Relaxed surfaces of Pd7B3 (P63mc)

Miller indices refer to the conventional cell with roughly a = 7.7 Å, c = 4.9 Å. A slab's termination, or an adsorbate's site, needn't be the most stable one. Unless it was free, the lattice is the bulk crystal's, which may come from another functional.

A (11-20) slab (36 B and 84 Pd atoms), relaxed in r2SCAN:
120
Lattice="4.879 0 0 0 26.4617 0 0 0 25.7383" pbc="T T F"
Pd 2.437 4.4 7.161
Pd 0.013 8.865 7.188
Pd 1.54 1.543 7.295
Pd 0.128 6.073 7.275
Pd 2.572 7.196 7.283
Pd 4.004 11.708 7.355
B 3.272 2.53 7.571
B 0.859 10.726 7.619
Pd 4.786 3.597 8.384
Pd 2.369 9.652 8.431
Pd 4.014 0.717 8.527
B 3.566 5.464 8.602
B 1.128 7.784 8.616
Pd 1.608 12.512 8.607
Pd 4.678 17.088 8.592
Pd 2.214 22.576 8.57
Pd 1.607 25.535 8.628
Pd 4.082 14.159 8.703
B 3.407 18.514 9.046
B 0.969 21.139 9.044
B 3.542 25.121 9.216
B 1.084 1.099 9.305
B 1.142 14.563 9.288
B 3.566 12.128 9.377
Pd 4.678 23.356 9.438
Pd 2.27 16.336 9.499
Pd 1.522 19.085 9.501
Pd 3.958 20.585 9.481
Pd 2.363 2.953 9.563
Pd 1.722 5.749 9.572
Pd 4.167 7.489 9.594
Pd 4.834 10.275 9.618
Pd 0.029 2.19 10.885
B 1.136 4.131 10.936
Pd 4.114 4.975 10.914
Pd 1.704 8.252 10.927
Pd 2.334 13.905 10.933
B 3.557 22.295 10.931
Pd 2.436 24.17 10.91
Pd 4.73 25.788 10.86
Pd 2.304 0.566 10.985
B 3.609 9.096 10.995
Pd 2.514 11.041 10.952
Pd 0.048 15.517 10.972
B 1.151 17.399 11.001
Pd 4.785 12.661 11.055
Pd 4.074 18.23 11.065
Pd 1.608 21.456 11.06
Pd 2.346 3.019 12.289
Pd 4.736 23.42 12.298
Pd 1.658 5.782 12.367
Pd 4.13 7.406 12.397
Pd 4.833 10.207 12.351
Pd 2.344 16.274 12.365
Pd 4.025 20.691 12.423
Pd 1.619 19.035 12.452
B 3.504 25.195 12.534
B 1.1 1.275 12.574
B 1.143 14.507 12.642
B 3.621 11.943 12.688
B 3.583 5.339 13.096
B 1.181 7.903 13.05
B 3.539 18.571 13.165
B 1.064 21.113 13.205
Pd 4.059 0.811 13.286
Pd 1.69 12.441 13.341
Pd 1.586 25.617 13.315
Pd 4.783 3.572 13.373
Pd 2.394 9.639 13.388
Pd 4.097 14.065 13.371
Pd 4.785 16.827 13.449
Pd 2.297 22.888 13.44
Pd 1.635 1.616 14.673
B 3.59 2.447 14.738
Pd 2.345 7.185 14.683
B 1.169 10.75 14.743
Pd 4.048 24.852 14.678
Pd 2.488 4.329 14.766
Pd 4.774 5.941 14.805
Pd 0.075 8.805 14.786
Pd 4.143 11.595 14.811
Pd 1.675 14.871 14.824
B 3.576 15.715 14.802
Pd 4.744 19.28 14.753
Pd 4.876 22.138 14.828
B 1.117 24.013 14.807
Pd 2.469 17.656 14.853
Pd 2.29 20.52 14.879
Pd 2.394 9.571 16.12
Pd 1.728 12.358 16.144
Pd 3.962 0.761 16.237
Pd 4.709 3.51 16.24
Pd 4.161 14.098 16.166
Pd 4.803 16.894 16.176
Pd 2.239 22.952 16.3
Pd 1.518 25.723 16.257
B 3.582 5.284 16.45
B 1.127 7.718 16.361
B 3.524 18.747 16.434
B 1.102 21.187 16.522
B 0.967 1.332 16.693
B 3.409 25.17 16.695
Pd 1.642 5.687 17.036
Pd 2.238 2.758 17.146
Pd 4.048 7.335 17.132
B 3.567 12.062 17.122
B 1.126 14.382 17.136
Pd 4.047 20.773 17.11
Pd 1.574 19.129 17.211
Pd 4.653 23.732 17.169
Pd 4.808 10.194 17.307
Pd 2.346 16.25 17.355
B 3.299 9.12 18.119
B 0.832 17.316 18.167
Pd 1.564 8.139 18.383
Pd 3.979 18.303 18.443
Pd 0.133 12.65 18.455
Pd 2.568 13.773 18.463
Pd 2.452 10.981 18.55
Pd 4.876 15.446 18.577
